Relaxed crystal structures

LaInTeO6 (P-31c), relaxed in r2SCAN:
{"group": "P-31c", "cell": {"a": 5.41, "c": 10.24}, "sites": [["La", "2b", 0, 0, 0], ["In", "2c", "1/3", "2/3", 0.25], ["Te", "2d", "2/3", "1/3", 0.25], ["O", "12i", 0.381, 0.0322, 0.1424]]}

SrLaZnSbO6 (Pc), relaxed in r2SCAN:
{"group": "Pn", "cell": {"a": 5.649, "b": 5.685, "c": 7.985, "beta": 89.98}, "sites": [["La", "2a", 0.993, 0.7893, 0.25], ["Sr", "2a", 0.0078, 0.7214, 0.7513], ["Zn", "2a", 0.0013, 0.2544, 0.0015], ["Sb", "2a", 0.5021, 0.7473, 0.0015], ["O", "2a", 0.0693, 0.2289, 0.2585], ["O", "2a", 0.9193, 0.2652, 0.7442], ["O", "2a", 0.7152, 0.0208, 0.0415], ["O", "2a", 0.3025, 0.4656, 0.9595], ["O", "2a", 0.2297, 0.9624, 0.9657], ["O", "2a", 0.7835, 0.5455, 0.0435]]}

LiSrLaTeO6 (Pc), relaxed in r2SCAN:
{"group": "Pn", "cell": {"a": 5.631, "b": 5.639, "c": 7.936, "beta": 90.03}, "sites": [["La", "2a", 0.994, 0.7844, 0.25], ["Sr", "2a", 0.006, 0.7242, 0.7519], ["Li", "2a", 0.0002, 0.2548, 0.0027], ["Te", "2a", 0.5016, 0.7479, 0.0019], ["O", "2a", 0.0635, 0.2328, 0.2644], ["O", "2a", 0.9249, 0.2623, 0.7388], ["O", "2a", 0.7116, 0.013, 0.039], ["O", "2a", 0.3032, 0.4756, 0.9631], ["O", "2a", 0.2385, 0.9609, 0.9694], ["O", "2a", 0.7717, 0.5456, 0.0404]]}

KLaMgTeO6 (R3), relaxed in r2SCAN:
{"group": "R3", "cell": {"a": 5.618, "c": 13.648}, "sites": [["Te", "3a", 0, 0, 0], ["Mg", "3a", 0, 0, 0.4998], ["La", "3a", 0, 0, 0.2506], ["K", "3a", 0, 0, 0.7495], ["O", "9b", 0.8979, 0.6822, 0.9187], ["O", "9b", 0.1286, 0.3205, 0.0802]]}

KLaMgTeO6 (Pc), relaxed in r2SCAN:
{"group": "Pn", "cell": {"a": 5.627, "b": 5.61, "c": 7.9, "beta": 90.13}, "sites": [["La", "2a", 0.997, 0.7682, 0.25], ["K", "2a", 0.0043, 0.7451, 0.7512], ["Mg", "2a", 0.0032, 0.254, 0.0011], ["Te", "2a", 0.5044, 0.7482, 0.0008], ["O", "2a", 0.0429, 0.2392, 0.2605], ["O", "2a", 0.9366, 0.2528, 0.7406], ["O", "2a", 0.7415, -0.0063, 0.0284], ["O", "2a", 0.2877, 0.4873, 0.9699], ["O", "2a", 0.2619, 0.9882, 0.9771], ["O", "2a", 0.7638, 0.5294, 0.0329]]}

KLaMgTeO6 (I-4), relaxed in r2SCAN:
{"group": "I-4", "cell": {"a": 5.567, "c": 8.027}, "sites": [["Te", "2a", 0, 0, 0], ["Mg", "2b", 0, 0, 0.5], ["La", "2c", 0, 0.5, 0.25], ["K", "2d", 0, 0.5, 0.75], ["O", "4e", 0, 0, 0.2396], ["O", "8g", 0.2812, 0.1998, 0.9874]]}

KLaMgTeO6 (I-4), relaxed in HSEsol:
{"group": "I-4", "cell": {"a": 5.512, "c": 7.96}, "sites": [["Te", "2a", 0, 0, 0], ["Mg", "2b", 0, 0, 0.5], ["La", "2c", 0, 0.5, 0.25], ["K", "2d", 0, 0.5, 0.75], ["O", "4e", 0, 0, 0.2392], ["O", "8g", 0.282, 0.1981, 0.9869]]}

KLaMgTeO6 (P21/m), relaxed in HSEsol:
{"group": "P2_1/m", "cell": {"a": 5.563, "b": 5.55, "c": 7.899, "beta": 90.01}, "sites": [["K", "2e", 0.2435, 0.25, 0], ["La", "2e", 0.2421, 0.25, 0.5], ["Mg", "2e", 0.7478, 0.25, 0.2366], ["Te", "2e", 0.7497, 0.25, 0.7474], ["O", "2e", 0.7305, 0.25, 0.9816], ["O", "2e", 0.7771, 0.25, 0.5028], ["O", "4f", 0.0095, 0.5079, 0.2659], ["O", "4f", 0.491, 0.5094, 0.2874]]}

SrLaCdSbO6 (Pc), relaxed in HSEsol:
{"group": "Pn", "cell": {"a": 5.685, "b": 5.877, "c": 8.101, "beta": 89.85}, "sites": [["La", "2a", 0.987, 0.8064, 0.25], ["Sr", "2a", 0.0138, 0.704, 0.7524], ["Cd", "2a", 0.0012, 0.2567, 0.002], ["Sb", "2a", 0.5019, 0.7476, 0.003], ["O", "2a", 0.0923, 0.2082, 0.2706], ["O", "2a", 0.8941, 0.2863, 0.7343], ["O", "2a", 0.6924, 0.0188, 0.0605], ["O", "2a", 0.3303, 0.4655, 0.9452], ["O", "2a", 0.2251, 0.9402, 0.9597], ["O", "2a", 0.7863, 0.5686, 0.0539]]}

LiLaCdTeO6 (Pc), relaxed in HSEsol:
{"group": "Pn", "cell": {"a": 5.459, "b": 5.582, "c": 7.81, "beta": 89.85}, "sites": [["La", "2a", 0.99, 0.7993, 0.25], ["Cd", "2a", 0.0137, 0.7064, 0.7512], ["Li", "2a", 0.0022, 0.2702, 0.0009], ["Te", "2a", 0.502, 0.739, 0.0009], ["O", "2a", 0.1075, 0.2271, 0.2678], ["O", "2a", 0.9148, 0.2935, 0.7364], ["O", "2a", 0.6799, 0.027, 0.056], ["O", "2a", 0.3106, 0.4657, 0.9497], ["O", "2a", 0.2184, 0.93, 0.9511], ["O", "2a", 0.78, 0.5472, 0.0483]]}

NaLaCdTeO6 (Pc), relaxed in HSEsol:
{"group": "Pn", "cell": {"a": 5.537, "b": 5.77, "c": 8.044, "beta": 89.46}, "sites": [["La", "2a", 0.982, 0.8031, 0.25], ["Cd", "2a", 0.0142, 0.7007, 0.7649], ["Na", "2a", -0.0007, 0.2569, 0.0058], ["Te", "2a", 0.5006, 0.7456, 0.002], ["O", "2a", 0.1227, 0.1958, 0.2817], ["O", "2a", 0.8922, 0.3195, 0.7238], ["O", "2a", 0.6605, 0.0248, 0.0768], ["O", "2a", 0.3262, 0.4836, 0.926], ["O", "2a", 0.22, 0.9267, 0.9534], ["O", "2a", 0.7817, 0.573, 0.0474]]}

Na2SrLa2CdTe2O12 (P1), relaxed in r2SCAN:
{"group": "P1", "cell": {"a": 5.671, "b": 5.844, "c": 8.126, "alpha": 90.03, "beta": 89.84, "gamma": 90.66}, "sites": [["La", "1a", 0.984, 0.802, 0.25], ["La", "1a", 0.4876, 0.1949, 0.7487], ["Cd", "1a", 0.0005, 0.7116, 0.7525], ["Sr", "1a", 0.5107, 0.3001, 0.2538], ["Na", "1a", -0.0011, 0.2566, -0.0011], ["Na", "1a", 0.4955, 0.7448, 0.5056], ["Te", "1a", 0.5015, 0.7433, -0.0019], ["Te", "1a", -0.0039, 0.2571, 0.5064], ["O", "1a", 0.0798, 0.2039, 0.2789], ["O", "1a", 0.6104, 0.7825, 0.7742], ["O", "1a", 0.9042, 0.3225, 0.7304], ["O", "1a", 0.3932, 0.7239, 0.2246], ["O", "1a", 0.6734, 0.0194, 0.0524], ["O", "1a", 0.1622, 0.978, 0.5712], ["O", "1a", 0.3397, 0.4621, 0.9483], ["O", "1a", 0.831, 0.5286, 0.4406], ["O", "1a", 0.2221, 0.9165, 0.9421], ["O", "1a", 0.7157, 0.0751, 0.4745], ["O", "1a", 0.7745, 0.57, 0.0567], ["O", "1a", 0.2858, 0.4203, 0.541]]}

SrLaZnSbO6 (P21), relaxed in r2SCAN:
{"group": "P2_1", "cell": {"a": 5.649, "b": 5.668, "c": 8.01, "beta": 89.96}, "sites": [["La", "2a", 0.7471, 0.04, -0.0004], ["Sr", "2a", 0.7595, 0.9777, 0.5007], ["Zn", "2a", 0.7506, 0.5083, 0.7432], ["Sb", "2a", 0.2493, 0.0068, 0.7482], ["O", "2a", 0.8233, 0.4909, 0.0059], ["O", "2a", 0.6803, 0.5227, 0.4911], ["O", "2a", 0.4607, 0.2807, 0.7986], ["O", "2a", 0.0481, 0.7237, 0.7225], ["O", "2a", 0.9697, 0.2127, 0.7243], ["O", "2a", 0.5248, 0.7959, 0.7975]]}

SrLaZnSbO6 (P-1), relaxed in r2SCAN:
{"group": "P-1", "cell": {"a": 5.66, "b": 5.678, "c": 7.98, "alpha": 90.13, "beta": 90.01, "gamma": 89.81}, "sites": [["La", "2i", 0.9936, 0.0333, 0.2496], ["Sr", "2i", 0.5079, 0.5299, 0.2507], ["Zn", "1c", 0, 0.5, 0], ["Zn", "1f", 0.5, 0, 0.5], ["Sb", "1d", 0.5, 0, 0], ["Sb", "1g", 0, 0.5, 0.5], ["O", "2i", 0.0707, 0.4752, 0.2571], ["O", "2i", 0.4203, 0.9906, 0.2426], ["O", "2i", 0.7157, 0.2678, 0.041], ["O", "2i", 0.7972, 0.7829, 0.459], ["O", "2i", 0.2204, 0.2069, 0.9596], ["O", "2i", 0.2688, 0.7162, 0.5377]]}
